Relaxed point defects in Zr6P8Cu3 (R-3m)

Each is one defect in a periodic cell, named by the atoms that it adds and removes. Nearby atoms may have rearranged, and its site needn't be the most stable one. Unless it was free, the lattice is the bulk crystal's, which may come from another functional.

One interstitial He atom (Cu6HeP16Zr12), relaxed in r2SCAN with the lattice free:
35
Lattice="7.5091 0.0146 -0.0241 3.7419 -6.5104 -0.0241 7.5567 4.3372 -12.2782" pbc="T T T"
Zr 11.292 -2.177 -12.264
Zr 15.046 -2.17 -12.276
Zr 9.421 1.078 -12.252
Zr 13.175 1.086 -12.264
P 11.3 -0.002 -10.728
P 15.057 0 -10.735
P 9.441 3.242 -10.719
P 13.18 3.253 -10.728
Zr 9.436 -1.105 -9.198
Zr 13.172 -1.106 -9.211
Zr 7.563 2.17 -9.187
Zr 11.313 2.161 -9.167
P 7.543 -2.161 -7.641
P 11.302 -2.183 -7.634
P 5.767 1.013 -7.637
P 9.404 1.062 -7.641
Cu 9.435 -3.338 -6.996
Cu 13.167 -3.259 -6.97
Cu 11.369 0.012 -6.996
He 9.397 -1.083 -6.125
Cu 7.425 -2.178 -5.254
Cu 5.627 1.094 -5.28
Cu 9.359 1.172 -5.254
P 9.39 -3.228 -4.608
P 13.027 -3.179 -4.612
P 7.492 0.017 -4.615
P 11.251 -0.004 -4.608
Zr 7.481 -4.326 -3.082
Zr 11.231 -4.335 -3.063
Zr 9.358 -1.06 -3.052
Zr 5.622 -1.06 -3.038
P 5.614 -5.419 -1.521
P 9.353 -5.408 -1.53
P 3.737 -2.165 -1.515
P 7.494 -2.164 -1.521
